Relaxed structures: amorphous SiO2/HfO2 with an oxide layer of 75% Mo and 25% Sm

Each slab has the added oxide between SiO2 below and HfO2 above. Learned potentials melted, quenched and relaxed it. DFT then relaxed only its middle, for up to 12 steps.

A slab (Hf24Mo6O117Si24Sm2), relaxed in r2SCAN:
173
Lattice="10.5 0 0 0 10.5 0 0 0 31" pbc="T T F"
O 9.705 2.914 5.537
O 0.666 5.363 5.455
O 2.442 7.147 5.825
O 4.953 0.424 5.896
O 10.183 0.298 5.964
O 7.594 1.298 5.975
O 0.193 8.203 6.061
O 2.316 9.972 6.062
Si 9.18 1.547 6.314
Si 10.303 4.247 6.271
O 4.221 5.457 6.303
Si 0.956 6.766 6.278
O 5.508 2.968 6.431
O 4.506 8.368 6.524
Si 0.749 9.684 6.527
Si 6.073 1.426 6.578
O 6.653 5.391 6.569
Si 3.874 9.891 6.598
O 9.153 5.271 6.729
Si 3.725 6.947 6.761
Si 5.353 4.503 6.948
O 0.578 3.699 7.592
Si 7.882 5.614 7.574
O 9.308 1.839 7.912
O 0.909 6.389 7.878
O 6.154 0.969 8.143
O 7.91 7.113 8.225
O 0.769 9.697 8.161
O 3.804 10.355 8.163
O 3.369 6.848 8.357
O 5.13 4.514 8.569
Si 10.492 2.656 8.687
O 7.689 4.542 8.795
Si 4.909 0.551 9.112
O 1.204 1.643 9.065
Si 2.011 6.292 9.063
Si 0.999 0.085 9.478
Si 6.313 4.776 9.651
O 4.395 1.938 9.786
O 2.249 4.815 9.791
Si 7.752 7.194 9.842
O 9.91 3.37 10.01
O 6.412 6.304 10.197
O 1.538 7.238 10.288
O 10.189 0.043 10.438
O 2.227 10.08 10.414
O 5.252 10.075 10.357
O 9.065 6.469 10.467
O 7.663 8.648 10.533
O 6.109 3.753 10.859
Si 4.954 2.663 11.126
Si 2.414 4.384 11.372
Si 10.018 3.408 11.631
O 3.64 3.384 11.762
O 1.117 3.579 11.943
Si 1.635 7.032 11.903
Si 5.273 10.46 11.945
Si 10.024 0.422 12.012
Si 2.312 9.891 12.02
O 5.652 1.538 12.056
Si 9.224 6.269 12.073
O 9.562 1.961 12.201
O 2.592 5.764 12.187
Si 7.763 8.815 12.17
O 9.165 4.64 12.276
O 0.18 6.772 12.53
O 2.229 8.38 12.519
O 3.736 10.457 12.547
O 6.341 9.47 12.645
O 8.927 9.884 12.559
O 1.064 0.27 12.66
O 8.115 7.302 12.72
O 4.812 6.918 14.178
Sm 2.514 2.083 14.386
O 4.823 2.016 14.757
O 0.268 2.171 14.973
O 2.626 4.01 15.13
O 9.143 8.903 15.208
O 3.557 9.166 15.537
O 6.386 8.782 15.564
Mo 4.742 7.574 15.726
O 7.353 0.824 15.783
Mo 5.785 1.741 16.211
Mo 7.906 9.533 16.165
O 2.349 0.896 16.348
O 3.209 6.653 16.564
Mo 10.351 2.112 16.695
O 0.491 5.82 16.654
O 5.676 6.542 16.806
O 8.973 3.14 16.916
Hf 2.302 4.784 16.876
O 9.774 0.498 17.007
O 6.287 3.182 16.981
Mo 2.978 9.913 17.164
O 4.789 0.8 17.293
O 8.374 6.163 17.537
O 1.201 3.116 17.564
O 1.537 9.038 17.553
O 4.42 8.724 17.788
O 8.041 8.938 17.799
O 4.123 4.469 17.946
Mo 9.969 6.131 18.097
Hf 4.229 6.462 18.445
O 1.917 5.424 18.924
Sm 8.032 3.328 19.113
O 10.149 7.627 19.095
O 9.824 4.794 19.302
O 2.957 10.289 19.258
O 5.831 7.343 19.39
O 6.152 2.094 19.467
O 10.044 2.223 19.484
O 2.972 7.681 19.59
O 2.892 2.653 19.683
O 6.461 9.92 19.725
O 9.922 9.99 19.699
Hf 4.765 3.546 19.758
Hf 1.214 9.001 19.821
Hf 1.066 3.646 19.856
Hf 8.221 8.933 19.929
Hf 4.648 9.066 19.938
O 6.573 4.685 20.121
O 4.243 5.444 20.468
Hf 9.908 1.03 21.121
Hf 2.886 1.206 21.131
Hf 6.194 6.372 21.118
Hf 6.47 0.997 21.153
Hf 2.463 6.303 21.163
O 1.296 10.45 21.22
O 4.568 0.042 21.324
O 7.858 7.528 21.294
O 8.115 2.367 21.41
O 1.227 4.885 21.381
O 8.183 10.331 21.422
O 1.201 7.849 21.462
O 1.089 2.379 21.562
O 4.638 2.595 21.574
O 4.673 7.788 21.601
O 2.852 1.315 23.219
O 6.351 1.319 23.219
O 9.849 1.317 23.224
O 2.852 6.566 23.217
O 6.351 6.568 23.21
O 9.858 6.568 23.206
O 2.855 3.842 23.409
O 6.355 3.846 23.407
O 9.857 3.842 23.408
O 2.856 9.094 23.416
O 6.353 9.096 23.41
O 9.855 9.097 23.403
Hf 1.105 2.727 23.703
Hf 4.605 2.729 23.698
Hf 8.104 2.731 23.703
Hf 1.104 7.979 23.695
Hf 4.605 7.98 23.7
Hf 8.104 7.983 23.689
Hf 2.855 0.065 24.805
Hf 6.355 0.067 24.803
Hf 9.854 0.062 24.804
Hf 2.856 5.313 24.799
Hf 6.356 5.318 24.795
Hf 9.857 5.319 24.792
O 1.104 1.359 25.179
O 4.602 1.36 25.174
O 8.098 1.363 25.181
O 1.107 4.169 25.224
O 4.606 4.167 25.223
O 8.107 4.174 25.222
O 1.099 6.611 25.17
O 4.608 6.608 25.172
O 8.106 6.614 25.16
O 1.101 9.417 25.223
O 4.607 9.417 25.231
O 8.107 9.419 25.22

A slab (Hf24Mo6O117Si24Sm2), relaxed in r2SCAN:
173
Lattice="10.5 0 0 0 10.5 0 0 0 31" pbc="T T F"
O 9.567 7.525 5.323
O 6.724 8.22 5.301
O 1.742 6.793 5.779
O 4.538 7.1 5.822
Si 8.147 7.855 6.091
Si 5.357 8.448 6.24
Si 0.199 6.823 6.301
O 7.968 3.675 6.471
O 10.166 5.298 6.551
Si 3.17 6.574 6.551
O 4.016 9.436 6.582
O 6.979 1.038 6.764
O 5.403 3.307 6.751
O 3.407 5.007 6.802
O 7.877 6.436 6.935
O 8.493 9.266 6.873
Si 6.842 2.643 7.099
Si 8.683 5.002 7.157
O 6.141 8.973 7.597
Si 7.304 10.127 7.584
Si 4.506 4.257 7.718
O 0.11 7.643 7.703
O 3.148 7.397 7.955
Si 3.329 9.028 8.03
O 1.824 9.548 8.28
O 5.345 5.358 8.631
O 6.963 2.756 8.709
O 3.683 3.305 8.729
O 8.854 4.557 8.73
Si 0.592 8.653 8.867
O 7.638 0.006 9.111
O 4.172 9.455 9.346
O 9.391 1.949 9.357
O 10.077 9.801 9.35
Si 8.334 3.184 9.463
O 1.352 4.185 9.677
Si 9.034 0.415 9.835
Si 2.836 3.785 10.014
Si 5.051 5.724 10.202
O 0.913 7.882 10.301
O 5.182 7.315 10.409
O 3.623 5.086 10.632
Si 4.495 8.723 10.753
O 8.268 3.563 11.024
O 2.893 2.466 11.057
O 6.174 5.056 11.114
Sm 0.072 5.052 11.217
O 8.987 0.455 11.453
O 1.271 10.269 11.536
O 3.134 8.418 11.575
Si 1.555 8.656 11.639
O 5.4 9.662 11.646
O 0.265 2.685 11.825
Si 7.555 4.817 11.881
O 8.652 5.967 11.864
Mo 1.577 1.582 11.999
O 6.556 1.402 12.123
Si 8.021 0.946 12.664
O 1.488 5.448 12.774
Si 5.869 0.033 12.924
O 1.01 8.009 13.019
O 7.186 4.251 13.35
O 7.398 10.174 13.496
O 1.894 1.554 13.647
O 3.983 3.423 13.593
O 8.688 2.071 13.659
O 4.739 0.772 13.832
Si 1.576 6.65 13.792
O 5.318 8.808 14.072
O 3.102 7.027 14.326
Si 7.668 3.126 14.377
Mo 4.554 2.414 14.796
O 6.462 2.333 15.044
O 0.781 6.278 15.173
Mo 4.212 8.196 15.235
O 8.394 4.049 15.578
O 3.332 9.533 15.845
O 3.266 1.851 15.882
O 4.808 3.941 16.091
Si 1.219 5.739 16.63
O 5.129 7.378 16.56
O 2.235 4.486 16.672
Si 3.746 4.191 17.249
O 0.705 0.513 17.293
Mo 8.63 4.542 17.294
O 2.113 6.9 17.327
O 9.801 2.874 17.447
O 10.327 5.389 17.436
O 7.661 6.044 17.525
O 5.534 0.671 17.561
O 8.389 0.61 17.809
Sm 3.066 0.776 17.825
O 4.312 5.37 18.266
Hf 5.877 6.745 18.338
Mo 10.152 1.373 18.354
O 3.659 2.99 18.376
O 7.596 3.647 18.379
O 6.863 8.761 18.366
O 3.395 9.001 18.424
Si 2.116 8.009 18.468
Mo 6.804 0.023 18.564
O 0.646 8.636 18.562
O 1.108 2.108 19.275
O 9.834 0.083 19.921
O 5.266 7.579 20.009
O 5.304 10.357 20.026
O 7.378 0.963 20.083
O 9.263 2.561 20.133
O 6.1 5.243 20.065
O 2.324 7.595 20.09
Hf 4.114 4.015 20.168
O 2.135 4.926 20.198
O 9.302 5.018 20.308
O 2.221 10.255 20.362
Hf 0.54 9.108 20.498
Hf 7.508 3.648 20.606
Hf 0.474 3.708 20.617
Hf 3.937 9.019 20.606
O 5.608 2.769 20.699
O 3.041 2.616 21.149
O 0.298 7.459 21.625
O 7.58 7.458 21.568
Hf 5.989 0.971 21.704
Hf 9.123 1.056 21.697
Hf 2.26 6.273 21.739
Hf 5.819 6.507 21.741
Hf 9.129 6.32 21.836
Hf 2.132 1.115 21.879
O 0.422 2.259 22.002
O 4.06 5.088 22.026
O 3.933 7.631 22.115
O 7.621 2.356 22.162
O 4.041 10.468 22.228
O 0.584 4.986 22.274
O 7.452 4.984 22.252
O 0.414 10.219 22.267
O 7.543 10.27 22.294
O 2.254 0.918 23.906
O 5.765 0.919 23.903
O 9.259 0.925 23.903
O 2.262 6.167 23.898
O 5.757 6.17 23.9
O 9.258 6.173 23.898
O 2.26 3.638 24.094
O 5.758 3.64 24.09
O 9.258 3.645 24.098
O 2.257 8.89 24.095
O 5.758 8.892 24.099
O 9.257 8.895 24.094
Hf 0.51 4.757 24.381
Hf 4.009 4.756 24.381
Hf 7.507 4.759 24.38
Hf 0.507 10.01 24.387
Hf 4.008 10.005 24.386
Hf 7.508 10.011 24.388
Hf 2.258 2.171 25.489
Hf 5.759 2.173 25.485
Hf 9.258 2.172 25.489
Hf 2.257 7.418 25.484
Hf 5.757 7.419 25.487
Hf 9.257 7.423 25.482
O 0.505 0.877 25.864
O 4.01 0.876 25.855
O 7.512 0.878 25.863
O 0.509 3.32 25.912
O 4.009 3.318 25.911
O 7.506 3.321 25.91
O 0.51 6.126 25.852
O 4.008 6.124 25.856
O 7.507 6.127 25.855
O 0.506 8.568 25.911
O 4.005 8.566 25.914
O 7.508 8.569 25.913

A slab (Hf24Mo6O117Si24Sm2), relaxed in r2SCAN:
173
Lattice="10.5 0 0 0 10.5 0 0 0 31" pbc="T T F"
O 8.241 4.316 5.443
O 5.349 4.508 5.576
O 0.232 5.026 5.563
O 10.277 2.437 5.965
O 2.716 5.594 5.976
O 0.695 7.567 6.033
Si 9.689 3.949 6.149
O 0.072 10.287 6.211
Si 6.854 4.629 6.258
O 8.18 1.117 6.405
Si 1.188 6.043 6.38
O 2.595 9.152 6.392
Si 3.985 4.705 6.502
O 5.634 1.477 6.625
O 3.477 3.138 6.74
Si 0.996 9.025 6.7
Si 9.772 1.103 6.763
O 6.851 6.189 6.768
O 5.046 8.304 7.205
Si 7.044 1.832 7.32
Si 4.295 1.884 7.437
O 6.988 3.467 7.41
Si 3.743 9.258 7.541
Si 5.669 6.847 7.707
O 3.729 0.395 7.755
O 9.613 4.097 7.776
O 4.532 5.652 7.752
O 0.929 5.877 7.991
O 0.747 9.041 8.31
O 9.845 1.242 8.415
O 7.288 1.22 8.816
O 4.702 2.615 8.822
Si 10.188 5.199 8.815
O 3.22 8.6 8.934
O 8.946 6.193 9.099
O 6.398 7.083 9.132
Si 8.702 1.357 9.596
Si 1.732 8.811 9.564
O 2.625 4.074 9.908
Si 7.63 6.432 9.994
Si 3.98 3.203 10.116
O 0.19 4.593 10.235
O 8.665 2.741 10.412
O 1.123 7.547 10.368
O 1.799 10.06 10.6
O 8.859 0.205 10.745
O 7.408 5.029 10.776
O 3.618 1.853 10.934
O 4.86 4.159 11.075
Si 1.546 4.371 11.109
O 7.933 7.565 11.097
Si 8.062 3.738 11.546
O 1.767 5.708 12.03
Si 1.113 7.19 11.956
O 1.705 3.103 12.163
Si 1.689 10.006 12.224
Si 9.147 0.026 12.321
Si 2.999 2.095 12.407
O 6.786 3.047 12.371
Si 5.348 3.781 12.576
O 10.105 7.166 12.561
Si 8.55 7.609 12.573
O 0.202 10.462 12.62
O 9.137 4.067 12.666
O 1.897 8.45 12.652
O 2.619 0.619 12.954
O 8.435 9.198 12.975
O 4.186 2.841 13.254
O 8.521 1.094 13.376
O 5.587 5.114 13.463
O 7.65 6.796 13.612
Si 6.658 5.823 14.431
O 5.99 10.013 14.426
O 3.238 7.175 14.499
Sm 8.97 3.199 14.678
Mo 7.515 0.1 14.812
O 7.522 4.775 15.33
O 7.31 1.649 15.582
O 6.002 6.593 15.711
O 10.379 4.836 15.778
O 1.054 8.419 15.759
O 8.317 9.465 15.905
Mo 2.466 7.424 15.983
O 10.134 1.727 16.082
O 2.013 5.782 16.556
O 3.21 0.59 16.772
O 3.787 8.334 17.075
Mo 7.042 5.89 17.183
O 8.828 6.248 17.344
Mo 0.192 5.239 17.433
Sm 9.66 8.968 17.744
Mo 9.813 1.818 17.814
O 9.349 3.601 17.788
Mo 4.005 10.026 17.788
O 5.647 0.182 18.017
O 6.49 4.441 17.964
O 8.49 0.697 18.076
O 1.245 3.994 18.138
O 0.618 7.083 18.095
O 6.422 7.223 18.128
O 0.615 0.472 18.169
O 3.056 9.915 19.345
O 8.283 8.651 19.559
O 5.202 2.243 19.907
O 10.405 2.183 19.867
O 7.686 2.308 19.91
O 10.408 5.459 19.887
Hf 6.468 0.636 19.973
O 2.45 2.187 19.965
O 2.453 5.585 19.959
O 7.748 5.643 19.975
O 5.254 5.718 20.033
O 0.364 9.095 19.977
Hf 1.164 7.154 20.116
O 5.567 9.165 20.074
Hf 1.304 0.511 20.19
Hf 6.516 3.983 20.235
Hf 1.352 3.877 20.308
Hf 6.624 7.381 20.267
O 2.814 7.675 21.219
O 8.035 0.266 21.312
Hf 9.058 2.142 21.444
Hf 3.89 5.725 21.434
Hf 9.226 9.087 21.355
Hf 4.07 9.244 21.447
Hf 3.887 2.182 21.456
Hf 9.089 5.597 21.475
O 2.774 0.335 21.67
O 0.022 0.443 21.843
O 5.347 0.52 21.822
O 2.783 3.927 21.765
O 7.967 3.894 21.768
O 0.059 7.274 21.83
O 8.016 7.443 21.784
O 0.021 3.844 21.899
O 5.282 3.919 21.892
O 5.264 7.425 21.937
O 4.151 2.161 23.558
O 9.4 2.155 23.558
O 4.149 5.656 23.558
O 9.399 5.659 23.558
O 4.148 9.155 23.557
O 9.399 9.157 23.559
O 1.43 2.156 23.754
O 6.678 2.156 23.756
O 1.428 5.652 23.755
O 6.678 5.658 23.753
O 1.426 9.155 23.755
O 6.679 9.157 23.755
Hf 0.315 0.406 24.041
Hf 5.566 0.406 24.039
Hf 0.315 3.904 24.041
Hf 5.564 3.907 24.041
Hf 0.314 7.403 24.04
Hf 5.564 7.407 24.04
Hf 2.902 2.155 25.144
Hf 8.152 2.156 25.145
Hf 2.902 5.653 25.144
Hf 8.15 5.656 25.143
Hf 2.901 9.154 25.142
Hf 8.152 9.156 25.145
O 4.199 0.407 25.509
O 9.449 0.409 25.516
O 4.198 3.909 25.516
O 9.446 3.907 25.513
O 4.199 7.406 25.515
O 9.45 7.406 25.516
O 1.757 0.406 25.567
O 7.006 0.406 25.57
O 1.755 3.904 25.571
O 7.005 3.908 25.568
O 1.758 7.404 25.565
O 7.007 7.409 25.567

A slab (Hf24Mo6O117Si24Sm2), relaxed in r2SCAN:
173
Lattice="10.5 0 0 0 10.5 0 0 0 30" pbc="T T F"
O 6.974 1.133 5.064
O 4.211 0.313 5.244
O 1.548 0.157 5.288
O 9.504 0.503 5.254
O 8.792 3.213 5.253
Si 8.408 1.641 5.652
O 10.424 8.464 5.781
Si 5.689 0.572 5.914
O 9.564 5.928 5.902
Si 0.152 10.073 5.947
Si 2.854 0.858 5.96
O 3.076 2.492 6.035
Si 8.686 4.574 6.199
O 7.142 5.053 6.18
O 6.045 9.573 6.409
Si 9.586 7.378 6.679
O 4.683 4.481 6.797
O 8.088 7.968 6.778
O 5.433 1.809 6.951
Si 4.251 2.934 7.097
Si 5.97 5.375 7.244
O 8.391 1.663 7.287
O 5.741 6.997 7.323
Si 6.633 8.383 7.321
O 2.651 0.529 7.57
O 0.504 2.255 7.625
O 0.215 10.229 7.583
O 9.149 4.119 7.693
Si 9.465 2.589 8.089
Si 1.196 0.878 8.204
O 10.138 7.206 8.212
O 3.826 2.789 8.636
O 6.43 4.784 8.68
O 6.766 9.087 8.763
O 9.484 2.444 9.703
O 1.238 0.5 9.788
Si 10.11 7.215 9.793
O 8.166 0.431 10.239
Si 3.611 3.088 10.203
O 10.258 8.774 10.187
Si 6.925 9.883 10.164
Si 6.293 4.466 10.266
O 0.686 6.145 10.284
O 2.333 4.08 10.359
O 8.685 6.749 10.367
O 3.188 6.754 10.469
O 4.03 9.36 10.521
O 7.237 3.193 10.552
O 5.827 0.492 10.657
Si 8.312 1.992 10.743
O 4.839 3.97 10.747
Si 0.74 9.858 10.839
Si 2.064 5.597 10.911
O 3.535 1.653 11.004
O 6.462 5.846 11.144
O 6.932 8.62 11.166
Si 4.367 0.28 11.294
Si 3.269 8.146 11.282
Si 7.508 7.111 11.389
O 1.865 8.906 11.543
O 0.05 0.092 12.099
O 8.532 2.005 12.353
O 2.014 5.627 12.488
O 3.968 7.857 12.762
O 4.336 10.44 12.904
O 7.75 7.122 12.955
O 0.108 8.13 13.488
Si 4.348 9.09 13.843
Mo 10.475 9.766 13.847
O 1.681 0.541 13.948
Si 8.57 1.58 13.907
Hf 6.137 6.562 14.049
O 8.693 10.411 13.998
O 7.577 4.99 14.266
O 5.833 8.646 14.326
O 2.151 3.388 14.419
O 10.016 2.133 14.52
Sm 2.045 5.835 14.576
Mo 1.3 1.976 14.937
O 7.468 2.094 14.907
O 4.45 5.673 14.925
O 10.264 5.381 14.986
O 3.402 8.971 15.137
Mo 8.611 5.69 15.555
O 0.244 9.746 15.592
O 6.864 6.76 15.777
O 9.104 7.547 15.955
O 5.241 3.489 16.244
Si 4.507 4.904 16.415
Sm 7.092 8.962 16.391
O 1.661 1.643 16.6
O 2.877 4.824 16.692
O 1.719 7.119 16.685
Hf 6.984 2.71 16.797
O 8.235 4.523 16.835
O 0.534 3.981 17.201
Hf 0.062 8.312 17.22
Hf 3.411 8.81 17.235
O 6.539 0.779 17.25
O 5.126 5.711 17.631
O 5.365 8.45 17.611
O 8.925 9.821 17.559
O 3.791 0.228 17.681
Mo 1.358 5.306 17.797
O 1.54 9.577 17.827
O 8.68 2.135 18
O 10.236 6.305 17.983
O 7.606 7.449 18.533
Hf 1.967 0.974 18.677
Mo 8.449 0.579 18.792
O 6.331 2.927 18.844
Hf 5.162 1.099 18.949
O 3.469 7.71 19.013
O 0.511 2.211 19.102
O 3.449 2.329 19.154
Hf 5.49 6.85 19.219
O 10.111 8.246 19.213
O 1.927 4.828 19.412
Mo 8.866 6.689 19.638
O 6.986 0.307 19.72
O 9.577 0.266 20.129
O 7.28 5.668 20.063
O 9.78 5.195 20.171
O 4.865 5.02 20.285
O 4.462 10.391 20.279
O 1.785 10.303 20.369
Hf 10.394 3.319 20.599
Hf 6.676 3.787 20.633
Hf 3.458 3.661 20.69
Hf 3.451 8.812 20.754
Hf 0.219 9.185 20.851
O 8.517 2.78 21.057
O 5.089 7.673 21.09
O 5.123 2.562 21.195
O 8.854 7.643 21.151
O 1.689 2.78 21.315
O 1.629 7.825 21.252
O 3.388 3.743 22.861
O 6.899 3.741 22.864
O 10.395 3.743 22.864
O 3.391 8.991 22.856
O 6.899 8.991 22.858
O 10.394 8.992 22.857
O 3.39 1.214 23.056
O 6.896 1.213 23.054
O 10.392 1.215 23.059
O 3.394 6.463 23.057
O 6.892 6.462 23.053
O 10.391 6.462 23.057
Hf 1.641 2.33 23.348
Hf 5.142 2.328 23.34
Hf 8.644 2.332 23.346
Hf 1.641 7.577 23.339
Hf 5.143 7.578 23.341
Hf 8.643 7.579 23.339
Hf 3.391 4.992 24.448
Hf 6.892 4.994 24.447
Hf 3.391 10.239 24.443
Hf 6.894 10.243 24.443
Hf 10.392 10.239 24.445
Hf 10.391 4.992 24.45
O 1.644 3.696 24.824
O 5.139 3.697 24.812
O 8.647 3.697 24.823
O 1.645 8.943 24.813
O 5.143 8.946 24.812
O 8.645 8.946 24.814
O 1.641 0.885 24.874
O 5.143 0.887 24.866
O 8.642 0.889 24.873
O 1.641 6.139 24.871
O 5.144 6.139 24.874
O 8.638 6.14 24.871

A slab (Hf24Mo6O117Si24Sm2), relaxed in r2SCAN:
173
Lattice="10.5 0 0 0 10.5 0 0 0 30" pbc="T T F"
O 3.003 5.303 5.014
O 2.218 7.992 5.047
O 0.328 6.162 5.247
O 0.389 10.054 5.284
O 3.007 0.001 5.577
O 3.948 2.685 5.567
Si 1.937 6.441 5.552
O 8.006 0.011 5.705
O 5.602 4.932 5.794
O 9.13 8.247 5.773
Si 1.809 9.397 5.809
Si 4.059 4.326 5.86
O 8.254 5.712 6.011
Si 9.542 6.713 6.125
Si 9.46 9.825 6.068
Si 3.913 1.186 6.286
O 5.473 0.71 6.442
Si 6.841 5.403 6.791
Si 6.946 0.243 6.948
O 2.064 6.485 7.177
O 3.537 4.511 7.34
O 1.465 8.93 7.372
O 6.519 6.773 7.614
O 9.767 10.467 7.558
O 3.166 1.264 7.732
O 10.076 6.903 7.651
O 7.048 4.171 7.846
O 6.835 9.361 7.818
O 7.665 1.368 7.899
Si 1.074 7.456 8.012
Si 9.141 1.09 8.574
Si 6.793 7.977 8.673
O 10.055 2.446 8.81
Si 3.392 4.297 8.901
Si 3.091 0.538 9.158
O 1.973 3.559 9.204
O 4.787 3.561 9.229
O 3.717 9.544 9.155
Si 6.366 3.857 9.316
O 1.389 7.4 9.57
O 8.096 7.74 9.623
O 3.411 5.692 9.702
O 5.635 8.013 9.797
O 1.623 0.45 9.866
Si 0.516 3.253 9.86
O 8.985 0.336 9.975
O 4.04 1.398 10.14
O 7.019 2.621 10.161
O 6.498 5.159 10.287
O 10.289 4.617 10.385
Si 4.437 8.843 10.441
Si 2.497 6.707 10.541
O 0.778 2.451 11.243
Si 8.395 7.652 11.223
O 3.422 7.839 11.187
Si 1.33 0.937 11.413
O 9.859 7.011 11.423
Si 8.998 0.107 11.561
Si 0.113 5.615 11.631
O 4.888 9.928 11.561
Si 4.289 0.944 11.672
O 1.696 5.914 11.692
Si 6.965 2.387 11.786
Si 6.631 5.27 11.902
O 8.375 9.143 11.862
O 0.064 0.129 12.056
O 7.431 6.668 12.104
O 2.736 0.889 12.234
O 8.074 1.28 12.212
O 5.459 1.912 12.253
O 7.316 3.86 12.409
O 5.246 5.35 12.733
O 10.202 4.986 13.095
O 2.935 4.312 13.949
Mo 4.284 5.22 14.369
O 3.804 6.915 14.442
O 1.497 9.5 14.452
O 3.621 1.22 14.653
O 9.374 8.389 14.775
Mo 10.359 5.337 14.913
O 5.864 4.068 15.045
O 9.869 0.777 15.227
O 1.046 6.498 15.195
O 6.395 1.383 15.394
Mo 0.089 9.63 15.369
O 8.846 6.057 15.56
O 6.25 7.709 15.581
O 8.422 3.459 15.807
O 0.446 3.917 15.812
Mo 6.72 2.872 16.116
Mo 7.905 7.88 16.089
Mo 3.385 1.194 16.313
O 4.093 5.272 16.292
O 1.578 1.349 16.561
Hf 9.973 2.206 16.72
Sm 4.025 7.544 16.683
O 8.08 9.54 16.673
O 4.324 2.614 16.899
O 4.247 10.147 16.876
O 0.54 9.238 17.064
O 8.098 1.722 17.417
O 7.89 7.129 17.629
O 6.315 3.763 17.871
Hf 4.331 4.505 18.168
O 10.067 3.574 18.368
Sm 8.218 4.971 18.41
O 5.409 6.423 18.364
O 10.126 1.006 18.485
O 2.548 3.506 18.52
O 2.751 6.043 18.521
O 3.004 8.708 18.489
O 10.161 6.228 18.579
Hf 7.952 10.498 18.581
O 6.082 1.034 18.726
O 2.792 0.767 18.821
Hf 1.112 10.063 18.924
Hf 1.119 4.853 19.047
O 6.457 9.06 18.983
Hf 4.592 10.125 19.086
O 9.365 9.161 19.277
O 4.599 3.415 19.988
Hf 9.813 2.287 20.139
O 8.042 3.484 20.141
Hf 6.055 7.342 20.063
Hf 2.879 7.4 20.126
Hf 9.888 7.481 20.122
Hf 2.784 2.277 20.176
Hf 6.316 2.372 20.17
O 1.167 8.6 20.279
O 7.983 6.487 20.402
O 8.087 0.928 20.508
O 0.997 3.435 20.519
O 4.487 8.663 20.508
O 0.987 0.886 20.619
O 4.505 0.95 20.69
O 1.123 6.122 20.653
O 4.487 6.128 20.69
O 2.776 2.08 22.285
O 6.274 2.08 22.281
O 9.775 2.082 22.282
O 2.777 7.327 22.268
O 6.28 7.331 22.267
O 9.783 7.328 22.266
O 2.78 4.798 22.468
O 6.278 4.801 22.46
O 9.779 4.8 22.466
O 2.778 10.053 22.472
O 6.277 10.054 22.476
O 9.78 10.054 22.47
Hf 1.03 5.915 22.748
Hf 4.529 5.917 22.747
Hf 8.029 5.918 22.746
Hf 1.028 0.669 22.764
Hf 4.527 0.669 22.768
Hf 8.029 0.669 22.765
Hf 2.779 3.333 23.866
Hf 6.278 3.336 23.861
Hf 9.777 3.334 23.864
Hf 2.778 8.576 23.856
Hf 6.279 8.578 23.858
Hf 9.78 8.577 23.854
O 1.024 2.035 24.239
O 4.53 2.038 24.242
O 8.026 2.04 24.237
O 1.028 7.279 24.224
O 4.532 7.285 24.219
O 8.031 7.285 24.219
O 1.029 4.478 24.282
O 4.53 4.482 24.282
O 8.025 4.484 24.28
O 1.028 9.721 24.286
O 4.525 9.725 24.291
O 8.031 9.726 24.286
